Relaxed structures: Hf3Ga on amorphous Al2O3

The learned potential PET-MAD made the oxide and the electrode by melting and quenching. DFT then relaxed the atoms toward forces of 0.1 eV/Å.

A periodic stack of oxide and electrode (Al58Ga14Hf42O87), relaxed in r2SCAN:
201
Lattice="10.5 0 0 0 10.5 0 0 0 27.1794" pbc="T T T"
Al 2.64 6.12 0.076
O 8.922 2.39 0.212
O 6.634 6.553 0.385
Al 1.697 2.865 0.474
O 0.99 6.542 0.482
Al 4.901 1.174 0.639
O 3.461 2.26 0.647
Al 8.509 10.048 0.585
O 9.214 5.638 0.692
O 9.07 8.26 0.672
Al 5.328 5.64 1.141
O 1.026 1.195 1.316
O 0.301 3.717 1.257
Al 7.604 7.61 1.391
O 2.588 9.058 1.409
O 3.721 6.218 1.585
O 7.027 9.239 1.566
Al 0.154 5.419 1.82
Al 9.343 2.255 1.97
O 8.713 0.531 2.067
O 5.885 1.236 2.105
O 5.956 4.802 2.52
O 7.99 3.281 2.575
Al 7.023 10.438 2.864
Al 0.998 0.872 3.031
O 1.33 5.999 3.037
O 7.518 6.861 2.983
Al 2.316 9.249 3.041
Al 7.847 5.006 3.139
Al 6.532 2.46 3.249
Al 3.018 6.295 3.205
O 9.579 5.339 3.387
O 0.549 9.668 3.44
O 10.474 2.195 3.504
O 2.656 0.439 3.609
O 2.951 7.911 3.955
O 6.2 9.268 4.144
O 7.295 1.149 4.2
Al 5.348 4.776 4.221
O 3.53 4.917 4.183
O 5.235 2.986 4.332
Al 6.764 7.584 4.399
Al 0.296 5.958 4.515
O 7.166 4.595 4.735
O 5.425 6.501 4.821
Al 0.197 9.273 5.145
Al 0.264 2.861 5.166
O 0.56 7.525 5.314
Al 2.666 0.673 5.418
O 0.959 4.542 5.392
O 1.672 2.023 5.662
Al 2.509 8.024 5.737
Al 5.436 9.883 5.708
O 4.398 0.826 5.797
Al 7.954 1.195 5.841
Al 2.736 4.641 5.817
O 9.324 10.13 5.84
O 9.159 2.601 5.865
O 7.724 7.66 5.854
O 1.809 9.663 5.866
Al 5.077 2.472 6.03
Al 7.907 3.876 6.196
O 3.016 6.385 6.242
O 4.308 8.602 6.181
Al 4.724 6.904 6.42
O 6.772 2.517 6.535
O 6.911 10.335 6.59
O 3.971 3.69 6.719
Al 8.169 9.121 6.732
O 8.51 5.195 7.052
O 5.909 6.608 7.62
Al 7.726 6.619 7.576
O 8.412 8.22 8.178
Hf 3.83 3.746 9.129
Ga 2.476 6.166 9.182
Ga 3.538 0.228 9.288
Hf 5.173 6.647 9.608
Ga 8.116 5.452 10.097
Ga 6.052 1.73 10.188
Ga 1.193 3.487 10.217
Hf 8.129 8.064 10.226
Hf 0.629 0.642 10.609
Hf 8.907 2.903 10.618
Hf 0.185 6.323 10.694
Hf 2.45 8.599 10.785
Ga 8.148 0.208 11.234
Hf 6.037 4.232 11.234
Hf 5.368 9.578 11.158
Hf 3.515 1.835 11.545
Hf 3.155 5.168 11.781
Ga 6.241 6.863 12.064
Hf 10.073 8.895 12.418
Ga 0.268 4.205 12.54
Hf 6.628 1.564 13.095
Hf 8.797 6.454 13.117
Hf 9.899 1.525 13.233
Ga 8.205 3.78 13.264
Hf 3.962 7.722 13.275
Hf 1.783 10.278 13.321
Ga 4.636 3.604 13.391
Hf 6.933 9 13.631
Hf 1.199 6.589 13.671
Hf 4.429 0.072 14.018
Hf 2.243 2.663 14.178
Hf 6.371 5.47 14.622
Hf 10.4 4.074 15.365
Hf 3.365 5.316 15.435
Hf 9.189 9.513 15.387
Hf 8.097 2.468 15.799
Hf 5.206 2.845 15.842
Ga 6.495 0.221 15.931
Ga 9.841 6.731 15.864
Hf 4.736 8.029 15.948
Hf 0.751 1.096 15.981
Hf 1.617 8.611 16.097
Ga 7.421 7.312 16.559
Hf 3.682 0.216 16.924
Hf 2.872 3.041 17.504
Hf 5.356 5.464 17.532
Hf 8.366 4.797 17.683
Hf 1.261 5.766 17.671
Hf 9.053 0.817 18.055
Ga 0.146 3.163 18.224
Hf 9.633 8.213 18.242
Hf 6.385 2.065 18.394
Hf 6.31 9.223 18.392
Hf 3.299 8.204 18.563
Hf 1.408 0.091 18.664
O 4.775 5.048 19.519
O 2.114 6.451 19.585
Hf 4.218 0.315 19.843
O 7.805 4.119 19.9
O 5.206 2.153 20.127
O 9.61 7.645 20.218
Al 6.425 5.121 20.283
Al 7.807 0.349 20.489
Al 9.468 3.803 20.481
Al 3.364 5.496 20.467
Al 0.632 6.81 20.639
O 7.18 9.14 20.856
O 10.455 5.218 21.11
O 6.769 6.617 21.136
Al 8.181 7.712 21.237
Al 5.383 8.258 21.192
O 4.132 6.746 21.538
O 4.614 9.877 21.645
Al 5.825 2.617 21.676
O 2.469 4.801 21.847
O 7.313 1.585 21.898
O 5.861 4.383 21.925
O 1.295 7.504 22.122
O 9.497 3.335 22.3
Al 0.682 4.438 22.581
O 4.637 2.015 22.829
Al 5.551 6.024 22.799
Al 2.557 6.35 22.842
O 8.743 7.52 22.888
O 5.83 7.891 23.017
Al 8.424 2.202 23.167
Al 4.219 10.267 23.256
Al 2.972 2.361 23.505
O 1.371 3.021 23.474
O 2.628 0.615 23.559
Al 10.392 7.308 23.683
O 0.979 5.809 23.751
O 4.012 6.086 23.932
O 3.394 8.788 23.983
Al 7.324 7.76 24.113
O 0.293 9.152 24.067
O 9.624 1.283 24.188
O 6.732 5.976 24.345
Al 1.922 9.693 24.336
O 5.341 0.248 24.52
O 7.171 2.381 24.48
Al 5.42 2.015 24.579
O 7.829 9.419 24.635
Al 0.271 2.584 24.801
Al 4.421 7.572 24.781
Al 9.429 10.078 24.799
O 3.883 2.937 24.897
O 9.56 7.163 25.282
O 10.009 3.973 25.378
O 5.929 8.123 25.52
Al 6.266 9.842 25.745
Al 6.597 5.497 26.027
O 1.228 1.958 26.133
O 2.07 9.881 26.097
O 3.413 7.442 26.333
Al 7.433 2.283 26.363
O 5.596 2.262 26.529
O 7.525 4.123 26.46
O 9.872 10.273 26.53
Al 4.037 3.468 26.554
O 7.335 0.433 26.675
O 5.011 4.935 26.726
Al 0.926 0.409 26.931
Al 9.255 4.097 26.906
Al 9.943 7.034 26.927
O 2.513 4.375 26.968
O 4.769 10.092 27.042
Al 3.328 9.079 27.073

A periodic stack of oxide and electrode (Al58Ga14Hf42O87), relaxed in r2SCAN:
201
Lattice="10.5 0 0 0 10.5 0 0 0 26.7297" pbc="T T T"
O 2.357 1.766 0.168
O 5.259 1.205 0.304
O 6.828 7.725 0.429
Al 8.479 1.465 0.5
O 2.149 9.814 0.516
Al 0.319 9.856 0.884
O 0.087 3.178 0.988
Al 2.117 7.808 0.967
O 5.191 3.688 1.054
O 3.941 7.836 1.125
Al 6.447 4.905 1.196
Al 1.267 4.614 1.372
Al 2.376 0.815 1.618
O 0.524 8.3 1.806
O 10.189 5.271 2.022
O 1.966 6.295 1.98
O 8.65 1.84 2.16
Al 9.335 3.652 2.212
O 5.899 6.213 2.217
Al 7.18 7.487 2.188
O 0.776 0.558 2.321
Al 4.11 3.221 2.392
O 7.645 4.354 2.397
O 2.561 4.024 2.522
O 3.647 1.48 2.743
Al 0.044 6.839 2.753
Al 4.505 7.771 2.813
O 8.708 7.256 3.104
O 6.121 8.606 3.053
Al 9.932 1.278 3.277
O 3.634 9.246 3.617
Al 2.461 5.478 3.679
O 10.016 3.047 3.781
O 4.997 3.863 3.854
Al 6.681 4.535 3.893
O 3.92 6.538 4.038
Al 4.188 0.446 4.067
O 1.003 6.322 4.265
O 9.44 0.123 4.407
O 5.946 0.512 4.65
O 6.735 6.123 4.744
Al 6.325 9.28 4.691
O 7.407 3.259 4.912
Al 8.368 6.97 4.943
O 2.507 4.147 5.135
Al 9.152 3.6 5.243
O 9.225 5.375 5.288
Al 5.155 6.609 5.417
O 7.751 8.664 5.361
Al 4.192 3.865 5.533
Al 3.348 8.94 5.463
O 3.338 0.223 5.6
O 5.065 8.363 5.574
Al 9.339 9.459 5.649
O 9.912 7.774 5.713
Al 6.557 1.921 5.792
Al 0.26 6.257 5.89
O 4.853 2.358 6.109
O 10.211 2.692 6.333
Al 1.351 3.486 6.39
O 4.763 5.26 6.437
O 2.436 8.007 6.569
O 0.77 5.03 7.045
Al 3.759 1.177 7.119
O 7.686 1.996 7.149
O 9.717 10.322 7.121
O 2.311 2.287 7.195
Al 9.439 1.555 7.632
Hf 5.235 5.589 8.54
Ga 6.134 8.359 8.543
Hf 2.755 8.01 8.575
Hf 10.129 9.414 8.946
Hf 7.537 3.354 8.955
Hf 0.047 4.585 9.069
Hf 2.124 2.148 9.319
Ga 4.798 3.075 9.567
Hf 4.678 0.191 9.695
Hf 8.051 6.474 9.66
Hf 2.925 5.236 10.319
Hf 0.506 7.042 10.522
Hf 9.818 1.492 10.608
Hf 7.584 9.624 10.555
Hf 4.812 7.843 10.864
Hf 1.938 9.964 10.924
Ga 6.738 2.008 11.291
Hf 5.799 4.933 11.592
Hf 8.646 4.176 11.746
Hf 3.69 1.96 11.977
Hf 1.112 3.708 12.124
Ga 7.585 7.124 12.27
Hf 9.842 9.149 12.274
Hf 2.49 7.063 12.733
Ga 6.049 10.244 12.72
Ga 0.878 0.986 13.222
Ga 3.561 4.479 13.223
Ga 3.509 9.789 13.24
Hf 10.193 6.337 13.448
Hf 8.503 1.184 13.456
Hf 5.185 7.462 13.83
Hf 5.934 2.798 14.068
Hf 7.454 5.452 14.627
Hf 8.015 8.798 14.701
Hf 2.939 2.072 14.806
Hf 9.898 3.625 14.821
Hf 1.067 8.864 14.931
Hf 1.793 5.667 15.41
Hf 5.388 10.382 15.386
Hf 4.624 4.774 15.756
Hf 10.427 1.056 15.975
Ga 3.5 7.744 16.005
Ga 7.627 2.078 16.273
Hf 9.545 6.499 16.54
Hf 6.213 7.343 16.525
Ga 2.661 0.344 16.83
Ga 9.662 9.153 17.04
Hf 1.858 3.257 17.221
Hf 4.811 2.114 17.468
Hf 6.971 4.777 17.643
Hf 9.606 3.479 17.918
Ga 4.576 9.238 17.866
Hf 7.33 10.162 18.003
Hf 1.637 8.379 18.06
Ga 0.998 5.663 18.386
Hf 3.794 5.718 18.392
Al 6.347 7.535 19.227
Al 2.953 0.431 19.507
O 4.584 2.039 19.646
O 7.468 8.823 19.701
O 1.663 9.667 19.735
O 7.112 1.019 19.771
O 9.757 2.816 19.932
O 4.307 4.759 20.207
O 2.122 1.897 20.27
Al 8.59 1.628 20.53
Al 3.465 3.156 20.541
O 9.418 0.091 20.746
Al 5.573 0.955 20.654
O 5.313 7.29 20.748
O 4.26 10.205 20.709
Al 0.836 3.032 20.756
Al 0.417 9.718 20.908
O 7.009 4.811 21.16
O 10.086 8.181 21.163
Al 8.395 9.012 21.166
O 1.991 4.294 21.283
Al 5.482 5.569 21.266
Al 4.268 8.569 21.467
O 8.237 2.352 22.142
O 2.725 8.114 22.1
O 7.994 7.452 22.248
O 5.862 1.461 22.29
Al 8.05 4.152 22.336
O 3.804 2.962 22.399
Al 9.667 6.922 22.352
O 7.467 9.861 22.425
O 0.403 2.635 22.498
O 9.688 5.117 22.521
Al 3.131 4.582 22.622
O 0.874 10.209 22.571
O 4.691 5.429 22.889
O 5.163 8.843 23.008
Al 7.461 0.986 23.167
Al 1.593 8.704 23.229
Al 0.176 1.13 23.42
Al 6.92 8.345 23.377
Al 0.374 4.141 23.477
Al 4.85 2.081 23.615
O 0.298 7.517 23.666
O 1.977 4.947 23.924
O 7.423 4.43 23.965
O 9.102 0.645 24.078
Al 4.168 9.571 24.217
O 3.851 0.812 24.425
Al 5.694 5.217 24.47
O 6.366 6.919 24.48
O 6.41 1.097 24.629
O 2.46 9.316 24.637
O 1.179 1.506 24.805
O 8.001 8.664 24.812
O 5.108 3.455 24.859
O 10.088 3.665 25.013
Al 0.052 7.322 25.422
Al 8.426 4.34 25.461
Al 2.602 5.563 25.532
Al 8.98 10.016 25.49
Al 2.444 0.504 25.559
O 9.203 6.191 25.607
O 4.299 6.08 25.668
Al 7.654 7.087 25.694
O 5.074 9.153 25.684
Al 6.081 0.074 26.063
O 1.655 6.977 26.113
O 10.21 8.876 26.137
Al 0.881 2.719 26.187
Al 5.79 2.692 26.338
O 6.991 5.28 26.307
O 7.692 2.88 26.447
O 1.904 4.3 26.472
Al 5.066 7.547 26.465
O 9.995 0.712 26.697
O 7.694 10.46 26.712

A periodic stack of oxide and electrode (Al58Ga14Hf42O87), relaxed in r2SCAN:
201
Lattice="10.5 0 0 0 10.5 0 0 0 27.4537" pbc="T T T"
O 6.209 0.308 0.346
O 8.509 1.845 0.26
O 0.495 0.004 0.399
O 6.014 7.691 0.411
Al 6.932 9.17 0.534
Al 6.809 6.144 0.63
Al 9.687 7.357 0.699
Al 10.027 1.312 1.003
Al 3.829 6.415 1.392
Al 2.011 9.198 1.382
Al 7.366 1.203 1.649
Al 2.668 1.855 1.582
O 5.396 5.432 1.551
O 8.356 6.507 1.598
O 0.674 7.875 1.613
O 0.863 2.26 1.897
O 6.408 2.545 2.154
O 3.578 3.176 2.17
O 3.424 8.077 2.193
O 7.366 9.859 2.197
O 2.516 0.187 2.349
O 2.571 5.593 2.406
O 9.064 1.317 2.544
Al 5.691 4.01 2.704
Al 1.279 6.702 2.866
Al 8.448 6.123 3.315
Al 10.377 2.029 3.423
O 10.275 5.909 3.41
Al 2.952 4.082 3.529
O 7.26 4.776 3.608
Al 7.14 9.306 3.823
Al 3.645 8.312 4.035
Al 2.261 0.538 4.105
O 4.627 4.445 4.117
O 7.978 7.711 4.07
O 1.812 7.77 4.161
O 0.455 0.528 4.301
O 5.496 8.962 4.348
O 2.794 2.172 4.442
O 10.165 3.257 4.636
O 1.871 4.745 4.797
Al 0.102 5.037 4.983
O 3.087 9.81 5.011
O 7.907 10.488 5.044
O 4.281 7.016 5.252
Al 7.487 4.42 5.36
O 8.837 5.634 5.444
Al 9.677 10.333 5.396
O 5.559 1.814 5.595
Al 4.615 5.288 5.704
Al 1.019 7.844 5.711
O 9.875 8.589 5.698
Al 3.933 2.307 5.826
Al 8.495 7.4 5.773
O 8.064 2.879 6.015
Al 5.435 8.211 5.979
Al 7.092 1.337 6.153
O 6.253 5.161 6.349
O 0.694 6.247 6.311
Al 9.824 2.693 6.369
O 3.651 3.975 6.515
O 6.981 7.66 6.628
O 9.93 0.959 6.721
Al 2.024 4.887 6.729
Al 3.075 9.903 6.914
O 3.155 1.212 7.011
O 0.541 3.768 7.027
O 1.858 8.599 6.99
O 4.692 9.194 7.206
O 7.453 0.864 7.826
Al 6.496 6.305 7.928
Hf 1.43 7.259 8.709
Hf 9.368 0.722 8.817
Hf 3.362 1.774 8.997
Hf 0.709 3.841 9.161
Hf 3.55 5.286 9.255
Hf 4.793 9.244 9.325
Hf 6.402 1.22 9.596
Ga 2.151 9.836 9.556
Hf 8.885 6.259 9.814
Hf 6.129 4.207 9.862
Ga 8.629 3.292 9.995
Ga 7.894 9.269 10.286
Ga 0.936 1.329 10.588
Hf 6.269 7.061 10.824
Hf 0.132 8.992 11.084
Hf 3.178 7.601 11.45
Hf 2.777 3.386 11.508
Hf 0.753 6.086 11.465
Hf 3.231 0.219 11.943
Hf 8.533 1.152 11.883
Ga 4.771 5.146 12.126
Hf 5.598 2.386 12.314
Hf 10.455 3.388 12.325
Hf 7.695 5.098 12.433
Hf 6.135 9.966 12.464
Hf 8.491 8.007 13.104
Ga 0.65 0.681 13.237
Hf 5.597 7.204 13.666
Hf 1.389 8.184 13.838
Hf 2.46 5.155 14.022
Ga 10.155 5.694 14.012
Hf 3.224 2.124 14.328
Ga 8.058 3.164 14.26
Ga 3.986 9.663 14.448
Hf 6.013 1.373 15.134
Hf 5.511 4.457 15.113
Hf 8.926 0.6 15.155
Hf 0.324 3.008 15.377
Hf 6.62 9.011 15.514
Hf 8.044 6.109 15.756
Hf 1.418 10.421 15.797
Hf 3.691 7.225 15.881
Ga 9.621 8.6 16.149
Hf 0.874 6.326 16.564
Hf 2.844 3.799 16.821
Hf 3.976 0.442 17.052
Hf 8.09 3.203 17.077
Ga 5.403 2.837 17.59
Hf 7.017 0.389 17.807
Ga 0.153 4.052 17.942
Hf 10.249 1.291 17.957
Ga 7.683 8.126 17.956
Ga 4.988 8.475 18.049
Hf 6.226 5.672 18.314
Hf 2.094 8.835 18.276
Hf 3.284 6.314 18.591
O 9.721 0.603 19.974
Al 8.211 2.07 20.046
Al 8.572 9.577 20.005
O 2.288 9.475 20.316
O 7.251 0.378 20.443
O 6.774 5.897 20.381
O 10.225 8.78 20.366
O 6.887 3.271 20.654
O 3.133 6.412 20.662
O 4.699 1.244 20.848
O 1.356 1.644 20.874
Al 0.704 10.276 20.865
Al 3.381 8.22 21.026
O 5.154 8.724 20.971
O 3.632 3.483 21.053
O 9.212 3.16 21.171
Al 6.448 7.455 21.215
Al 3.051 1.76 21.25
Al 5.339 2.895 21.268
Al 5.743 10.385 21.319
Al 7.941 4.63 21.388
O 7.971 8.374 21.365
O 9.332 5.864 21.508
Al 9.585 7.611 21.479
Al 2.88 4.969 21.646
Al 0.348 2.902 21.69
O 1.183 4.52 21.924
O 0.773 10.063 22.624
Al 0.07 5.642 22.786
O 0.302 7.397 22.795
O 3.067 8.028 22.769
O 5.96 7.188 22.92
O 3.01 1.3 22.962
O 5.372 2.876 23.046
O 5.56 0.014 23.079
O 7.489 4.832 23.065
O 3.684 5.307 23.163
O 0.424 2.359 23.384
Al 1.455 0.813 23.737
Al 4.308 6.962 23.699
Al 1.464 8.514 23.657
Al 4.564 1.455 23.859
Al 6.916 6.122 24.024
Al 4.74 4.173 24.134
O 10.444 5.051 24.413
Al 5.637 9.601 24.638
O 2.067 9.879 24.706
O 3.805 2.907 24.925
Al 0.243 3.266 24.939
O 5.434 5.613 24.852
O 8.292 6.784 25.006
O 2.009 7.149 25.044
O 4.539 8.213 25.026
O 7.191 9.335 25.27
O 4.817 0.508 25.363
O 10.283 9.089 25.365
O 1.199 1.585 25.557
Al 8.656 8.52 25.589
O 9.209 3.511 25.779
Al 9.141 5.367 25.795
Al 2.59 2.605 26.102
O 1.594 4.074 26.088
Al 3.198 7.961 26.13
Al 1.544 5.87 26.227
Al 1.051 10.053 26.193
O 6.171 2.738 26.385
Al 5.206 1.39 26.839
Al 7.769 3.181 26.766
O 10.37 6.214 26.91
O 7.695 5.014 27.003
O 2.45 9.171 27.139
O 3.035 6.482 27.224
O 3.415 1.745 27.407
O 8.586 8.535 27.411

A periodic stack of oxide and electrode (Al58Ga14Hf42O87), relaxed in r2SCAN:
201
Lattice="10.5 0 0 0 10.5 0 0 0 26.1199" pbc="T T T"
O 7.97 3.519 0.199
O 8.144 0.712 0.335
O 9.014 6.199 0.374
O 5.165 3.45 0.577
Al 4.982 5.351 0.692
O 5.813 6.965 0.745
Al 7.569 7.393 0.703
O 3.188 5.367 0.94
O 3.784 8.72 0.954
O 4.586 0.832 1.093
O 0.811 6.495 1.136
Al 2.181 7.805 1.072
Al 2.987 10.375 1.092
Al 0.719 2.199 1.352
Al 6.691 3.43 1.425
O 7.154 8.908 1.7
O 1.539 9.392 1.736
Al 5.315 8.375 1.846
O 2.187 1.336 1.902
O 1.374 3.655 1.938
Al 8.284 0.93 2.073
O 6.203 4.898 2.232
Al 1.961 5.316 2.337
Al 9.838 6.559 2.267
O 9.905 1.644 2.41
O 6.837 1.937 2.377
O 8.026 6.822 2.583
Al 5.317 0.968 2.667
O 2.585 7.019 2.69
O 9.959 8.287 2.941
Al 2.656 2.684 3.099
O 5.184 9.755 3.081
Al 8.216 8.701 3.198
O 0.358 5.627 3.4
Al 0.93 9.198 3.407
O 3.081 4.366 3.528
O 5.215 7.348 3.466
O 8.149 0.041 3.581
O 4.281 1.984 3.632
Al 6.538 6 3.607
Al 10.481 1.542 4.102
Al 3.449 7.432 4.149
O 2.414 8.905 4.383
O 1.548 2.251 4.472
O 0.133 10.33 4.602
Al 5.832 9.145 4.666
O 7.458 8.313 4.806
O 7.812 5.638 4.901
O 9.208 2.278 5.049
O 5.448 5.163 5.007
Al 7.615 1.219 5.134
Al 3.763 4.723 5.104
Al 0.82 5.847 5.054
O 6.012 0.355 5.15
O 2.663 6.184 5.252
Al 4.864 1.768 5.352
O 6.495 2.672 5.403
Al 6.873 4.375 5.823
O 10.285 7.1 5.781
O 4.566 8.528 5.796
O 3.403 0.752 5.862
Al 8.37 7.051 5.916
Al 3.079 9.557 5.898
O 0.507 4.447 6.034
O 3.795 3.189 6.086
Al 2.182 2.037 6.195
Al 10.035 10.413 6.374
Al 9.712 3.281 6.486
O 8.326 0.432 6.579
O 0.741 1.107 6.814
O 8.176 4.027 6.97
O 1.995 8.916 7.083
Al 0.637 7.679 7.362
O 9.919 9.027 7.4
Hf 5.215 8.297 8.01
Hf 1.066 4.683 8.11
Hf 3.88 3.166 8.387
Ga 7.657 6.914 8.405
Hf 7.448 0.444 8.493
Ga 3.466 6.01 8.544
Hf 0.902 2.047 8.778
Hf 8.709 3.947 9.024
Hf 2.144 9.653 9.032
Hf 9.625 8.903 9.472
Hf 4.713 0.235 9.845
Ga 6.36 2.645 9.766
Hf 5.761 5.571 9.903
Hf 1.192 6.782 10.195
Ga 3.88 7.954 10.384
Ga 2.867 4.354 10.641
Hf 6.776 8.718 10.614
Hf 9.65 1.126 10.722
Hf 8.707 6.404 11.076
Hf 0.256 3.976 11.289
Hf 2.355 1.481 11.565
Hf 5.086 3.562 12.033
Hf 6.858 0.789 12.056
Hf 1.562 9.084 12.057
Hf 8.098 3.48 12.157
Ga 9.309 9.22 12.213
Ga 6.233 6.46 12.545
Hf 3.428 6.327 12.65
Hf 4.522 9.347 12.796
Hf 0.354 6.463 13.261
Hf 10.066 1.269 13.581
Ga 4.386 1.516 13.606
Hf 2.377 3.662 13.706
Hf 7.403 8.727 13.989
Ga 9.978 3.982 14.235
Ga 5.012 4.652 14.54
Hf 6.877 2.49 14.678
Hf 7.884 5.712 14.69
Hf 2.535 8.078 14.741
Hf 2.232 0.443 14.923
Hf 10.191 8.916 15.09
Hf 5.36 7.263 15.309
Hf 5.395 10.301 15.635
Ga 8.142 0.2 15.919
Ga 1.202 3.225 16.168
Hf 4.114 2.574 16.285
Hf 2.975 5.547 16.322
Hf 10.356 6.033 16.355
Ga 8.627 3.525 16.556
Hf 0.085 0.819 17.102
Hf 6.011 4.857 17.074
Hf 8.063 8.128 17.223
Hf 1.429 8.537 17.463
Ga 4.206 7.919 17.623
Hf 6.679 1.847 17.751
Hf 3.523 0.143 18
O 9.383 6.363 18.258
Al 8.693 4.721 18.687
Al 3.686 3.302 18.812
O 10.298 1.025 19.192
O 8.443 8.459 19.461
O 0.833 8.601 19.636
O 7.508 2.403 19.713
Al 9.909 7.359 19.669
Al 1.157 10.442 19.657
O 9.875 3.809 19.792
O 7.326 5.086 19.763
O 2.965 0.43 19.876
Al 9.243 2.149 20.004
O 0.942 6.255 20.037
O 4.875 3.7 20.177
O 2.379 3.752 20.222
Al 0.831 4.558 20.44
O 6.091 7.557 20.54
Al 6.568 3.696 20.742
Al 2.018 7.446 20.812
Al 7.367 8.827 20.869
O 3.392 8.599 20.962
O 9.171 6.473 21.09
Al 3.667 4.448 21.236
O 3.395 6.171 21.237
Al 7.347 6.324 21.176
O 7.129 10.408 21.378
O 1.231 0.05 21.462
Al 4.617 7.447 21.505
Al 3.057 10.25 21.584
O 9.363 1.604 21.728
O 6.462 5.065 22.049
O 6.551 2.502 22.187
O 0.535 4.798 22.199
Al 7.708 1.181 22.333
O 4.099 0.891 22.434
O 1.031 7.693 22.435
O 7.651 7.865 22.411
Al 10.265 6.428 22.468
Al 0.275 0.928 22.59
O 4.234 3.929 22.822
Al 4.966 2.319 22.926
O 5.167 7.132 23.159
O 3.102 9.364 23.305
O 1.074 2.321 23.379
Al 5.456 5.383 23.57
Al 0.386 3.928 23.712
Al 1.531 8.823 23.829
Al 6.708 7.8 23.928
O 0.637 10.403 24.008
O 8.139 0.944 24.059
O 9.699 6.198 24.109
Al 4.309 10.427 24.093
O 9.241 3.614 24.279
O 5.887 9.572 24.369
O 5.127 1.603 24.541
O 6.959 5.875 24.542
Al 1.551 1.388 24.866
O 1.241 4.949 24.931
O 4.435 5.208 25.012
Al 8.432 5.059 25.087
Al 7.429 10.155 25.158
O 1.437 7.855 25.324
O 7.823 8.404 25.299
O 2.912 0.328 25.425
Al 8.81 2.148 25.361
O 2.742 2.8 25.494
Al 2.857 4.567 25.503
Al 0.3 6.449 25.526
O 0.11 1.883 25.874
Al 4.301 2.089 25.995
